Relaxed point defects in Zn3GaAl5S2Se10 (C2)

Each is one defect in a periodic cell, named by the atoms that it adds and removes. Nearby atoms may have rearranged, and its site needn't be the most stable one. Unless it was free, the lattice is the bulk crystal's, which may come from another functional.

Ga in place of one S atom (Al15Ga4S5Se30Zn9, charge -1), relaxed in r2SCAN+rVV10:
63
Lattice="0 -10.7806 0 -5.2048 -5.3903 -10.3903 10.4429 -5.3903 -5.224" pbc="T T T"
Se 3.561 -14.911 -14.74
Al 1.751 -16.288 -13.774
Se 6.096 -11.993 -13.825
Zn 4.528 -19.047 -13.25
Se -0.071 -14.966 -12.956
Ga 4.321 -13.442 -12.983
Se 0.083 -9.479 -13.023
Se 2.497 -12.089 -12.202
Se 2.793 -17.531 -12.11
Al 0.822 -13.535 -11.29
Ga 5.324 -9.366 -11.335
Se 5.181 -14.892 -11.248
Zn 1.04 -8.114 -11.152
Se 7.72 -11.999 -10.45
Al 3.516 -10.698 -10.417
Se -0.899 -6.656 -10.447
Se -0.792 -12.07 -10.344
Se 1.783 -14.957 -9.565
Zn -2.699 -13.477 -9.613
Zn 6.262 -8.119 -9.592
Al 6.078 -13.461 -9.519
S 1.77 -9.56 -9.518
Al -2.587 -8.036 -9.512
Se -4.359 -11.895 -8.889
Se 4.359 -6.705 -8.786
Se 4.339 -12.099 -8.565
Al 8.657 -10.81 -8.583
Al -0.038 -5.462 -8.567
Se 7.007 -14.911 -7.901
Zn 2.648 -8.189 -7.854
Ga 2.611 -13.537 -7.761
Se -1.671 -9.443 -7.849
Se -1.814 -14.858 -7.731
Se 6.933 -9.486 -7.638
Se 0.853 -12.035 -7.014
Al -3.435 -10.831 -7.026
Se 9.535 -6.632 -7.028
Al 5.244 -5.492 -7.019
Se 0.958 -6.677 -6.84
Zn 7.876 -13.488 -6.092
Al -0.912 -13.402 -6.078
S 3.469 -9.522 -6.098
Se 3.436 -14.961 -5.973
Zn -0.809 -8.075 -5.962
Al 7.841 -8.059 -6.026
Al 10.413 -15.982 -5.255
Se 6.028 -12.043 -5.279
Al 1.74 -10.595 -5.233
Se -2.416 -11.862 -5.124
Se 6.143 -6.659 -5.131
S 8.645 -14.922 -4.49
Zn 4.284 -8.146 -4.426
Se 0.022 -4.104 -4.385
Al 4.395 -13.469 -4.321
S 0.047 -9.485 -4.324
Se 2.559 -6.674 -3.553
Se 2.641 -12.019 -3.444
Zn 0.895 -8.175 -2.59
Ga 0.872 -2.664 -2.621
Al 3.523 -5.457 -1.806
Se -0.79 -6.666 -1.657
S 1.725 -9.529 -0.868
Se 1.698 -4.094 -0.852

Ga in place of one S atom (Al15Ga4S5Se30Zn9, charge -3), loosely relaxed in r2SCAN+rVV10:
63
Lattice="0 -10.7806 0 -5.2048 -5.3903 -10.3903 10.4429 -5.3903 -5.224" pbc="T T T"
Se 3.603 -14.902 -14.716
Al 1.77 -16.27 -13.781
Se 6.074 -11.97 -13.833
Zn 4.543 -19.129 -13.177
Se 0.13 -9.439 -12.953
Ga 4.291 -13.407 -12.943
Se 2.82 -17.571 -12.162
Se 2.463 -12.059 -12.196
Al 0.793 -13.591 -11.38
Ga 5.239 -9.529 -11.25
Se 5.198 -14.857 -11.242
Zn 1.059 -8.084 -11.112
Se -0.922 -6.66 -10.453
Se -0.768 -12.081 -10.37
Se 7.64 -11.962 -10.429
Al 3.535 -10.917 -10.231
Se 1.779 -15.141 -9.951
Zn 6.178 -8.081 -9.658
Zn -2.681 -13.459 -9.601
S 1.869 -9.513 -9.519
Al -2.622 -8.006 -9.536
Al 5.949 -13.401 -9.427
Se -4.371 -11.934 -8.841
Al 0.033 -16.127 -8.652
Se 4.386 -6.619 -8.729
Al 8.657 -10.747 -8.631
Se 4.038 -12.435 -8.441
Se 7.078 -14.879 -7.941
Se -1.724 -9.386 -7.858
Se -1.784 -14.809 -7.751
Zn 2.672 -8.135 -7.839
Se 6.934 -9.447 -7.675
Ga 1.877 -14.066 -7.475
Se 0.728 -11.639 -7.051
Al -3.441 -10.81 -7.006
Al 5.345 -5.435 -6.967
Se 0.927 -6.654 -6.897
Al -0.759 -13.282 -6.194
Zn 7.9 -13.444 -6.135
S 3.466 -9.454 -6.086
Al 7.893 -8.089 -6.037
Zn -0.844 -8.023 -5.959
Se 3.655 -15.045 -5.8
Se 6.064 -12.01 -5.291
Se -2.443 -11.916 -5.155
Al 1.689 -10.491 -5.247
Se 6.257 -6.664 -5.118
S 8.671 -14.882 -4.533
Zn 4.32 -8.064 -4.485
Se 0.04 -4.056 -4.436
Al 4.467 -13.46 -4.303
S 0.032 -9.372 -4.264
Se 2.651 -11.999 -3.497
Se 2.578 -6.652 -3.524
Se 5.097 -9.564 -2.697
Ga 0.916 -2.659 -2.671
Zn 0.902 -8.1 -2.542
Al 3.555 -5.423 -1.798
Se -0.867 -1.252 -1.816
Se -0.788 -6.568 -1.666
S 1.732 -9.5 -0.866
Se 1.697 -4.089 -0.873
Al -0.019 -10.58 -0.049

Ga in place of one S atom (Al15Ga4S5Se30Zn9, charge +2, atomic moments summing to 0.5 μB), relaxed in r2SCAN+rVV10:
63
Lattice="0 -10.7806 0 -5.2048 -5.3903 -10.3903 10.4429 -5.3903 -5.224" pbc="T T T"
Al 1.662 -16.19 -13.797
Se 6.084 -11.967 -13.786
Zn 4.127 -18.584 -13.505
Ga 4.314 -13.467 -13.031
Se 2.521 -12.048 -12.273
Se 2.682 -17.402 -12.048
Al 0.793 -13.463 -11.285
Se 5.142 -14.884 -11.244
Se -3.556 -9.468 -11.202
Zn 0.945 -8.136 -11.226
Ga 6.1 -10.041 -11.114
Al 3.512 -10.804 -10.464
Se -0.91 -6.635 -10.462
Se 7.715 -11.999 -10.413
Se -0.812 -12.005 -10.33
Zn -2.639 -13.517 -9.672
Se 1.76 -14.895 -9.575
S 1.922 -9.511 -9.633
Al 6.059 -13.496 -9.487
Al -2.584 -8.014 -9.522
Zn 6.299 -7.937 -9.445
Se 4.335 -6.701 -8.858
Se -4.328 -12.029 -8.763
Se 4.372 -12.048 -8.565
Al -0.032 -5.471 -8.583
Al 8.71 -10.807 -8.526
Se 7.029 -14.921 -7.883
Se -1.691 -9.456 -7.868
Ga 2.565 -13.477 -7.784
Zn 2.672 -8.207 -7.833
Se -1.84 -14.866 -7.708
Se 6.885 -9.515 -7.688
Al 5.222 -5.469 -7.052
Se 0.828 -11.985 -7.025
Al -3.46 -10.783 -6.979
Se 9.508 -6.607 -7.011
Se 1.003 -6.656 -6.859
Se 9.635 -12.086 -6.822
Al -0.865 -13.415 -6.072
S 3.466 -9.525 -6.089
Zn -0.672 -8.152 -6.069
Se 3.413 -14.919 -6.044
Zn 7.827 -13.499 -6.037
Al 7.79 -8.023 -6.049
Se 6.001 -12.029 -5.272
Al 10.409 -15.965 -5.239
Al 1.731 -10.589 -5.208
Se 6.099 -6.632 -5.16
Se -2.436 -11.904 -5.128
S 8.638 -14.932 -4.358
Se 8.732 -9.525 -4.404
Zn 4.218 -8.092 -4.433
Se 0.033 -4.093 -4.353
Al 4.355 -13.463 -4.332
S 0.001 -9.49 -4.331
Se 2.499 -6.63 -3.565
Se 2.637 -12.002 -3.424
Se 5.263 -4.114 -2.673
Se 5.082 -9.485 -2.555
Zn 0.877 -8.166 -2.602
Ga 0.869 -2.632 -2.588
Al 3.467 -5.43 -1.808
S 1.709 -9.535 -0.883

Ga in place of one Se atom (Al15Ga4S6Se29Zn9, charge +1), loosely relaxed in r2SCAN+rVV10:
63
Lattice="0 -10.7806 0 -5.2048 -5.3903 -10.3903 10.4429 -5.3903 -5.224" pbc="T T T"
S 3.534 -20.307 -14.757
Ga 4.386 -13.324 -13.163
Zn 4.529 -19.057 -13.065
Se 0.145 -9.437 -13.01
Se 2.586 -11.948 -12.354
Se 2.701 -17.481 -12.213
Al -1.535 -10.895 -12.115
Se 5.236 -14.792 -11.377
Al 1.108 -13.63 -11.437
S 5.143 -9.547 -11.223
Se -3.33 -9.443 -11.143
Zn 0.916 -8.065 -11.116
Ga 2.861 -15.561 -10.585
Se 7.686 -12.018 -10.426
Al 3.403 -10.681 -10.383
Se 7.761 -17.326 -10.327
Se -0.554 -12.249 -10.327
Se -0.685 -6.414 -10.247
Zn 5.909 -8.026 -9.686
Zn -2.547 -13.563 -9.614
Al 6.004 -13.387 -9.456
S 1.726 -9.494 -9.52
Al -2.413 -7.926 -9.478
Se 4.055 -6.469 -8.85
Se -4.345 -12.088 -8.825
Se 3.981 -12.355 -8.701
Al 8.607 -10.791 -8.587
Se -4.232 -6.537 -8.633
Al 0.15 -5.238 -8.241
Se 6.975 -14.876 -7.891
Ga 2.006 -14.011 -7.836
Se -1.614 -9.451 -7.834
Se 6.781 -9.429 -7.798
Zn 2.465 -8.201 -7.746
Se -1.832 -14.85 -7.602
Al -3.396 -10.853 -7.098
Al 5.138 -16.095 -7.012
Se 0.759 -12.03 -6.919
Se 9.616 -12.003 -6.853
Se 0.939 -6.71 -6.609
Al 7.766 -8.007 -6.171
S 3.452 -9.538 -6.108
Zn 7.915 -13.502 -6.014
Al -0.972 -13.355 -5.956
Se 3.39 -14.901 -5.922
Zn -0.873 -8.139 -5.847
Se 6.011 -12.059 -5.366
Se 6.071 -6.627 -5.25
Al 1.732 -10.628 -5.182
Se 8.779 -9.457 -4.483
Zn 4.205 -8.082 -4.478
Al 4.374 -13.436 -4.307
Se 0.004 -4.078 -4.31
S 0.032 -9.529 -4.245
Al 6.927 -10.798 -3.587
Se 2.576 -6.622 -3.458
Se 2.674 -11.995 -3.36
Se 5.169 -9.532 -2.658
Zn 0.878 -8.131 -2.562
Ga 0.928 -2.684 -2.549
Se -0.879 -1.23 -1.804
S 1.776 -9.509 -0.897
Al 0.036 -10.571 -0.05

Ga in place of one Se atom (Al15Ga4S6Se29Zn9, charge +3), relaxed in r2SCAN+rVV10:
63
Lattice="0 -10.7806 0 -5.2048 -5.3903 -10.3903 10.4429 -5.3903 -5.224" pbc="T T T"
Se 6.011 -17.471 -14.032
Al 1.723 -16.238 -13.819
Se 6.132 -12.005 -13.826
Ga 4.34 -13.456 -13.067
Zn 4.338 -18.965 -13.048
Se 2.546 -12.042 -12.268
Se 2.709 -17.428 -12.063
Se 5.147 -14.892 -11.283
Al 0.818 -13.457 -11.329
S 5.208 -9.537 -11.341
Se -3.497 -9.457 -11.202
Zn 1.037 -8.106 -11.165
Se -0.891 -12.048 -10.472
Se 7.75 -12.02 -10.512
Al 3.487 -10.654 -10.511
Se 7.829 -17.373 -10.347
Se -0.709 -6.671 -10.137
Zn -2.707 -13.526 -9.656
Zn 5.987 -8.123 -9.705
Se 1.826 -14.863 -9.562
Al 6.069 -13.469 -9.564
S 1.765 -9.609 -9.549
Al -2.545 -8.02 -9.444
Se 4.201 -6.642 -8.818
Se 4.417 -11.959 -8.649
Al 8.599 -10.884 -8.572
Al 0.104 -5.308 -8.356
Zn 3.044 -8.541 -8.008
Se 7.015 -14.866 -7.896
Ga 2.606 -13.33 -7.89
Se -1.654 -9.565 -7.856
Se 6.86 -9.469 -7.789
Se -1.808 -14.868 -7.692
Se 9.508 -6.605 -7.052
Al 5.289 -5.499 -7.082
Se 0.804 -11.977 -7.022
Al -3.513 -10.877 -7.045
Se 3.472 -14.817 -6.104
Al -0.968 -13.354 -6.098
Al 7.81 -8.075 -6.112
Zn 7.889 -13.514 -5.971
S 3.477 -9.551 -6.049
Ga 1.422 -5.629 -5.847
Zn -1.264 -8.493 -5.744
Se 6.019 -12.021 -5.317
Al 10.427 -15.992 -5.239
Al 1.73 -10.638 -5.218
Se 6.147 -6.632 -5.182
Zn 4.372 -8.146 -4.456
S 8.692 -14.936 -4.355
Se 8.75 -9.529 -4.429
Al 4.41 -13.391 -4.273
S 0.048 -9.533 -4.282
Se -0.032 -4.045 -4.349
Se 2.477 -6.682 -3.717
Se 2.658 -11.986 -3.394
Se 5.299 -4.085 -2.672
Se 5.116 -9.532 -2.562
Zn 0.797 -8.196 -2.533
Ga 0.9 -2.594 -2.53
Al 3.465 -5.359 -1.9
Se -0.808 -6.648 -1.616
S 1.739 -9.564 -0.912

Ga in place of one Se atom (Al15Ga4S6Se29Zn9, charge -1), relaxed in r2SCAN+rVV10:
63
Lattice="0 -10.7806 0 -5.2048 -5.3903 -10.3903 10.4429 -5.3903 -5.224" pbc="T T T"
Se 3.551 -14.869 -14.765
S 3.527 -20.259 -14.74
Se 6.035 -17.454 -13.986
Al 1.701 -16.186 -13.802
Zn 4.333 -18.9 -12.99
Ga 4.357 -13.379 -13.011
Se 0.1 -9.499 -13.023
Se 2.62 -11.88 -12.306
Se 2.64 -17.368 -12.004
Al 0.958 -13.456 -11.421
S -3.466 -14.894 -11.259
S 5.206 -9.46 -11.288
Se 5.151 -14.835 -11.23
Zn 0.925 -8.109 -11.151
Al -5.188 -15.965 -10.377
Se -0.759 -12.064 -10.399
Al 3.512 -10.594 -10.405
Se -0.986 -6.728 -10.438
Ga 1.63 -14.922 -9.611
Zn -2.612 -13.511 -9.6
Zn 5.967 -8.046 -9.626
Al 6.116 -13.38 -9.521
S 1.776 -9.516 -9.532
Al -2.61 -8.14 -9.518
Se 4.203 -6.595 -8.748
Se 4.464 -11.917 -8.594
Al 8.684 -10.812 -8.63
Se -4.275 -6.621 -8.606
Al 0.046 -5.625 -8.564
Se 7.017 -14.872 -7.896
Ga 2.692 -13.56 -7.932
Se -1.725 -14.908 -7.756
Se -1.697 -9.54 -7.834
Se 6.912 -9.447 -7.771
Zn 2.581 -8.2 -7.782
Al 5.222 -16.175 -7.002
Se 0.89 -12.038 -6.99
Al -3.492 -10.845 -6.994
Se 9.552 -6.61 -6.994
Se 0.908 -6.788 -6.729
Al -0.868 -13.429 -6.121
S 3.467 -9.563 -6.111
Al 7.816 -8.042 -6.096
Se 3.483 -14.858 -5.963
Zn 7.908 -13.499 -6.02
Zn -0.817 -8.22 -5.902
Se 6.062 -12.035 -5.264
Se -2.635 -6.645 -5.266
Se -2.567 -12.042 -5.151
Al 1.745 -10.647 -5.213
Se 6.144 -6.635 -5.185
Zn 4.241 -8.095 -4.518
Se 0.052 -4.082 -4.379
Al 4.421 -13.451 -4.293
S 0.032 -9.6 -4.256
Se 2.524 -6.654 -3.589
Se 2.676 -12.013 -3.385
Se 5.11 -9.442 -2.677
Zn 0.885 -8.176 -2.6
Ga 0.887 -2.66 -2.603
Al 3.511 -5.473 -1.827
Se -0.808 -6.656 -1.661
Se 1.652 -4.165 -0.855

Ga in place of one Se atom (Al15Ga4S6Se29Zn9, charge -3), loosely relaxed in r2SCAN+rVV10:
63
Lattice="0 -10.7806 0 -5.2048 -5.3903 -10.3903 10.4429 -5.3903 -5.224" pbc="T T T"
Se 3.523 -14.855 -14.744
Se 6.048 -17.429 -13.993
Al 1.665 -16.175 -13.782
Zn 4.412 -18.963 -13.035
Ga 4.299 -13.35 -12.974
Se 0.065 -9.48 -13.011
Se -0.043 -14.803 -12.95
Se 2.538 -11.945 -12.218
Se 2.669 -17.501 -12.107
Se 5.261 -14.827 -11.282
S 5.234 -9.501 -11.317
S -3.474 -14.883 -11.239
Zn 0.872 -8.095 -11.116
Al 1.006 -13.682 -10.946
Se 7.807 -12.033 -10.457
Se 7.855 -17.417 -10.369
Al -5.191 -15.982 -10.396
Se -0.8 -12.052 -10.372
Al 3.526 -10.629 -10.417
Se -0.95 -6.63 -10.423
Ga 2.417 -15.565 -10.022
Zn -2.593 -13.496 -9.558
Zn 6.026 -8.127 -9.644
Al 6.062 -13.344 -9.496
S 1.811 -9.492 -9.542
Al -2.556 -8.057 -9.522
Al 0.278 -15.985 -8.726
Se 4.308 -6.723 -8.714
Se 4.359 -11.973 -8.625
Al 8.703 -10.828 -8.608
Se -4.306 -6.617 -8.613
Ga 2.229 -13.799 -8.432
Se 6.98 -14.86 -7.887
Se -1.637 -9.496 -7.871
Zn 2.543 -8.172 -7.753
Se -1.744 -14.901 -7.722
Se 6.923 -9.492 -7.747
Al 5.164 -16.146 -6.972
Se 0.821 -11.99 -6.963
Al -3.417 -10.813 -7.031
Se 9.533 -6.611 -7.011
Se 0.893 -6.663 -6.855
Al -0.884 -13.382 -6.127
S 3.422 -9.53 -6.06
Al 7.797 -8.04 -6.087
Se 3.444 -14.818 -6.034
Zn 7.88 -13.491 -6.023
Zn -0.761 -8.121 -5.96
Se 6.036 -12.031 -5.25
Al 1.694 -10.648 -5.208
Se 6.131 -6.64 -5.175
S 8.73 -14.892 -4.372
Zn 4.252 -8.123 -4.421
Se 0.031 -4.077 -4.381
Al 4.371 -13.494 -4.342
S 0.015 -9.519 -4.268
Se 2.512 -6.641 -3.588
Se 2.66 -12.008 -3.388
Zn 0.902 -8.166 -2.588
Ga 0.883 -2.659 -2.612
Al 3.509 -5.487 -1.811
Se -0.797 -6.66 -1.627
Se 1.682 -4.115 -0.846

Ga in place of one Se atom (Al15Ga4S6Se29Zn9, charge +2, atomic moments summing to 0.5 μB), relaxed in r2SCAN+rVV10:
63
Lattice="0 -10.7806 0 -5.2048 -5.3903 -10.3903 10.4429 -5.3903 -5.224" pbc="T T T"
S 3.52 -20.304 -14.748
Al 1.704 -16.241 -13.828
Zn 4.383 -18.937 -13.056
Ga 4.355 -13.462 -13.066
Se 2.578 -12.004 -12.297
Se 2.712 -17.432 -12.086
Al 0.845 -13.416 -11.356
Se 5.177 -14.889 -11.281
S 5.221 -9.519 -11.337
Se -3.486 -9.466 -11.179
Zn 1.024 -8.101 -11.192
Se 7.733 -12.004 -10.482
Al 3.505 -10.649 -10.506
Se -0.843 -12.025 -10.431
Se 7.86 -17.383 -10.346
Se -0.732 -6.637 -10.24
Zn -2.69 -13.49 -9.658
Zn 5.994 -8.097 -9.701
Se 1.855 -14.816 -9.633
Al 6.088 -13.472 -9.55
S 1.775 -9.595 -9.565
Al -2.504 -8.008 -9.449
Se -4.382 -12.018 -8.78
Se 4.191 -6.646 -8.82
Se 4.412 -11.975 -8.644
Al 8.58 -10.855 -8.559
Se -4.3 -6.622 -8.611
Al 0.124 -16.046 -8.465
Zn 3.029 -8.536 -7.993
Se 6.991 -14.887 -7.878
Ga 2.615 -13.376 -7.857
Se 6.832 -9.453 -7.769
Se -1.581 -9.449 -7.789
Se -1.803 -14.857 -7.738
Al 5.22 -5.47 -7.059
Se 0.815 -11.991 -7.005
Al -3.425 -10.81 -7.022
Se 9.524 -6.628 -7.04
Se 9.624 -12.045 -6.849
Se 3.376 -14.897 -6.091
Al -0.951 -13.39 -6.101
Al 7.79 -8.057 -6.105
Zn 7.885 -13.513 -5.981
S 3.43 -9.517 -6.015
Ga 0.912 -6.14 -5.943
Zn -0.939 -8.211 -5.743
Se 6 -12.045 -5.314
Al 1.706 -10.646 -5.179
Se 6.126 -6.62 -5.182
Se 8.735 -9.523 -4.432
Zn 4.33 -8.102 -4.412
Se -0.039 -4.108 -4.373
Al 4.378 -13.466 -4.335
S 0.008 -9.585 -4.223
Se 2.477 -6.682 -3.642
Se 2.659 -12.035 -3.4
Se 5.288 -4.101 -2.68
Se 5.121 -9.514 -2.561
Zn 0.836 -8.196 -2.529
Ga 0.897 -2.649 -2.546
Al 3.472 -5.387 -1.87
S 1.76 -9.555 -0.89
Al 0.004 -10.602 -0.017

Ga in place of one Se atom (Al15Ga4S6Se29Zn9, charge -2, atomic moments summing to 0.5 μB), loosely relaxed in r2SCAN+rVV10:
63
Lattice="0 -10.7806 0 -5.2048 -5.3903 -10.3903 10.4429 -5.3903 -5.224" pbc="T T T"
Se 3.538 -14.862 -14.76
Al 1.689 -16.192 -13.8
Zn 4.365 -18.926 -13.021
Ga 4.331 -13.376 -12.992
Se 0.088 -9.488 -13.026
Se 2.591 -11.887 -12.29
Se 2.67 -17.424 -12.057
Se 5.181 -14.85 -11.251
Al 1.001 -13.532 -11.288
S 5.227 -9.476 -11.308
S -3.46 -14.892 -11.249
Zn 0.917 -8.092 -11.15
Se 7.797 -12.036 -10.48
Al -5.18 -15.98 -10.389
Se -0.748 -12.069 -10.383
Al 3.522 -10.596 -10.421
Se -0.972 -6.697 -10.429
Ga 1.961 -15.205 -9.828
Zn -2.58 -13.515 -9.579
Zn 5.992 -8.083 -9.63
Al 6.084 -13.373 -9.522
S 1.79 -9.503 -9.545
Al -2.585 -8.116 -9.517
Se -4.384 -12.062 -8.77
Se 4.242 -6.649 -8.757
Se 4.426 -11.925 -8.615
Al 8.69 -10.826 -8.623
Se -4.287 -6.631 -8.608
Al 0.147 -5.491 -8.618
Ga 2.541 -13.627 -8.106
Se 6.996 -14.868 -7.901
Se -1.669 -9.524 -7.841
Se 6.922 -9.471 -7.759
Zn 2.569 -8.19 -7.777
Se -1.721 -14.918 -7.738
Al 5.191 -16.17 -7.008
Se 0.847 -12.004 -6.973
Al -3.462 -10.833 -7.007
Se 0.899 -6.756 -6.761
Al -0.873 -13.413 -6.124
S 3.446 -9.555 -6.097
Al 7.807 -8.039 -6.094
Se 3.464 -14.841 -6.004
Zn 7.897 -13.5 -6.032
Zn -0.807 -8.187 -5.907
Se 6.049 -12.039 -5.269
Al 1.72 -10.647 -5.207
Se 6.132 -6.632 -5.191
Se -2.572 -12.039 -5.148
Zn 4.241 -8.105 -4.496
S 8.739 -14.883 -4.374
Se 0.041 -4.085 -4.378
Al 4.396 -13.469 -4.321
S 0.026 -9.567 -4.246
Se 2.527 -6.646 -3.582
Se 2.672 -12.013 -3.385
Se 5.127 -9.433 -2.656
Zn 0.902 -8.17 -2.589
Ga 0.893 -2.671 -2.604
Al 3.528 -5.486 -1.811
Se -0.892 -1.228 -1.78
Se -0.801 -6.659 -1.647
Se 1.674 -4.157 -0.848

Ga in place of one Zn atom (Al15Ga4S6Se30Zn8, charge +1), loosely relaxed in r2SCAN+rVV10:
63
Lattice="0 -10.7806 0 -5.2048 -5.3903 -10.3903 10.4429 -5.3903 -5.224" pbc="T T T"
S 3.535 -20.262 -14.697
Se 6.019 -17.464 -13.979
Al 1.731 -16.212 -13.83
Ga 4.37 -18.922 -13.011
Ga 4.37 -13.433 -13.018
Se -0.035 -14.886 -12.944
Se 2.578 -12.006 -12.223
Se 2.71 -17.469 -12.061
Al 0.846 -13.441 -11.281
S 5.196 -9.491 -11.33
Se 5.176 -14.885 -11.243
Se -3.506 -9.492 -11.23
Zn 0.92 -8.151 -11.17
Se 7.786 -12.026 -10.483
Se -0.902 -6.638 -10.462
Al -5.183 -16.012 -10.387
Al 3.465 -10.622 -10.42
Se -0.82 -12.028 -10.345
Se 1.798 -14.881 -9.578
Zn -2.638 -13.544 -9.637
Zn 6.026 -8.082 -9.612
Al 6.146 -13.446 -9.529
S 1.769 -9.523 -9.528
Al -2.558 -8.057 -9.521
Se 4.269 -6.655 -8.791
Se 4.41 -11.998 -8.633
Al 8.691 -10.843 -8.608
Se -4.284 -6.611 -8.587
Al 0 -5.459 -8.579
Se 7.034 -14.89 -7.864
Se -1.674 -9.503 -7.86
Ga 2.618 -13.423 -7.812
Se 6.905 -9.49 -7.772
Zn 2.623 -8.183 -7.798
Se -1.788 -14.888 -7.743
Se 0.836 -11.995 -7.009
Al -3.448 -10.821 -6.981
Se 9.521 -6.6 -7.016
Al 5.239 -5.451 -7.032
Se 0.961 -6.67 -6.831
Se 3.438 -14.873 -6.05
Al -0.881 -13.442 -6.09
S 3.479 -9.535 -6.092
Al 7.795 -8.051 -6.106
Zn 7.907 -13.474 -6.023
Zn -0.78 -8.112 -5.973
Se 6.039 -12.036 -5.283
Al 1.744 -10.595 -5.207
Se 6.14 -6.643 -5.162
Se -2.552 -12.038 -5.14
Se 8.759 -9.5 -4.395
Zn 4.264 -8.118 -4.44
Se 0.052 -4.097 -4.366
Al 4.377 -13.445 -4.326
S 0.015 -9.524 -4.323
Se 2.53 -6.665 -3.593
Se 2.653 -12.003 -3.409
Se 5.285 -4.111 -2.673
Zn 0.873 -8.177 -2.612
Ga 0.869 -2.645 -2.603
Al 3.493 -5.46 -1.841
Se -0.778 -6.657 -1.627
S 1.723 -9.53 -0.888

Ga in place of one Zn atom (Al15Ga4S6Se30Zn8, charge -1), relaxed in r2SCAN+rVV10:
63
Lattice="0 -10.7806 0 -5.2048 -5.3903 -10.3903 10.4429 -5.3903 -5.224" pbc="T T T"
S 3.53 -20.231 -14.637
Se 6.018 -17.478 -13.947
Ga 4.406 -13.435 -13.066
Ga 4.388 -18.921 -12.956
Se 0.004 -14.911 -12.977
Se 2.602 -12.029 -12.239
Al -1.663 -10.887 -12.157
Se 2.696 -17.437 -12.07
Se 5.171 -14.875 -11.268
Al 0.922 -13.524 -11.3
S 5.194 -9.524 -11.286
Zn 0.893 -8.121 -11.229
Se -3.391 -9.903 -10.902
Se 7.763 -12.002 -10.479
Se -0.95 -6.674 -10.469
Al 3.434 -10.624 -10.425
Se -0.708 -12.133 -10.347
Zn -2.632 -13.539 -9.662
Se 1.82 -14.953 -9.564
Al 6.092 -13.398 -9.552
S 1.749 -9.482 -9.575
Zn 6.047 -8.111 -9.579
Al -2.52 -8.214 -9.528
Se 4.3 -6.632 -8.826
Se -4.264 -6.669 -8.695
Se 4.341 -11.994 -8.637
Al -0.048 -5.475 -8.597
Se 6.974 -14.827 -7.898
Zn 2.602 -8.116 -7.857
Se -1.812 -14.883 -7.767
Ga 2.572 -13.453 -7.793
Se -1.618 -9.497 -7.744
Se 6.911 -9.48 -7.735
Al 5.227 -16.21 -7.037
Se 0.806 -12.013 -7.03
Al -3.427 -10.82 -6.97
Se 9.181 -6.303 -7.007
Se 0.94 -6.65 -6.844
S 3.479 -9.471 -6.198
Al -0.871 -13.507 -6.052
Al 7.757 -7.935 -6.107
Se 3.435 -14.879 -6.042
Zn 7.969 -13.498 -6.03
Zn -0.778 -8.088 -5.899
Al 10.372 -16.021 -5.26
Se 6.12 -12.062 -5.329
Al 1.814 -10.608 -5.261
Se -2.557 -12.066 -5.151
Se 6.026 -6.644 -5.139
Se 8.758 -9.457 -4.453
Zn 4.202 -8.143 -4.455
Al 4.386 -13.384 -4.37
Se 0.05 -4.079 -4.37
S 0.078 -9.54 -4.34
Se 2.807 -11.886 -3.554
Al 6.97 -10.824 -3.496
Se 2.545 -6.662 -3.547
Al -1.711 -5.377 -3.427
Se 5.26 -4.088 -2.698
Zn 0.892 -8.192 -2.622
Ga 0.907 -2.532 -2.249
Se -0.775 -6.665 -1.688
S 1.679 -9.538 -0.875

Ga in place of one Al atom (Al14Ga4S6Se30Zn9, charge -2), relaxed in r2SCAN+rVV10:
63
Lattice="0 -10.7806 0 -5.2048 -5.3903 -10.3903 10.4429 -5.3903 -5.224" pbc="T T T"
S 3.591 -20.316 -14.735
Se 6.044 -17.424 -13.952
Zn 4.381 -18.947 -13.021
Ga 4.408 -13.45 -12.964
Se -0.024 -14.861 -12.921
Se 2.354 -11.806 -12.171
Se 2.702 -17.428 -12.104
Al 0.841 -13.349 -11.277
S 5.162 -9.525 -11.292
Se -3.498 -9.468 -11.199
Zn 1.038 -8.129 -11.181
Se 5.3 -15.139 -10.974
Se 7.77 -12.059 -10.461
Se -0.803 -6.648 -10.51
Al -5.109 -15.99 -10.418
Al 3.414 -10.612 -10.424
Se -0.889 -12.042 -10.312
Zn 6 -8.078 -9.708
Se 1.79 -14.853 -9.598
Zn -2.726 -13.524 -9.624
Al 6.181 -13.556 -9.506
S 1.773 -9.475 -9.451
Al -2.523 -7.963 -9.542
Se 4.434 -12.037 -8.667
Se 4.264 -6.687 -8.725
Se -4.047 -6.408 -8.684
Al 8.655 -10.842 -8.606
Al 0.003 -5.44 -8.621
Se -1.68 -9.464 -7.875
Se 6.857 -9.471 -7.86
Se -1.791 -14.904 -7.755
Se 7.075 -14.883 -7.756
Ga 2.659 -13.427 -7.839
Zn 2.622 -8.163 -7.73
Se 0.883 -11.997 -7.026
Se 9.511 -6.634 -7.001
Al 5.259 -5.451 -7.013
Al -3.427 -10.832 -6.949
Se 0.934 -6.626 -6.827
Se 3.419 -14.893 -6.058
Ga -0.853 -13.477 -6.083
Al 7.763 -8.133 -6.124
S 3.479 -9.527 -6.037
Zn -0.807 -8.097 -6.017
Zn 7.921 -13.489 -5.913
Se 5.979 -12.066 -5.285
Al 1.739 -10.613 -5.207
Se 6.151 -6.662 -5.165
Se -2.502 -12.058 -5.123
Se 8.662 -9.656 -4.607
S 0.014 -9.508 -4.37
Zn 4.296 -8.111 -4.388
Al 4.337 -13.459 -4.325
Se 0.082 -4.166 -4.336
Se 2.557 -6.626 -3.593
Al 6.935 -10.814 -3.479
Se 2.61 -12.027 -3.41
Zn 0.858 -8.138 -2.671
Se 5.25 -4.086 -2.667
Ga 0.822 -2.674 -2.579
Al 3.489 -5.438 -1.8
Se -0.8 -6.68 -1.662
S 1.741 -9.456 -0.984
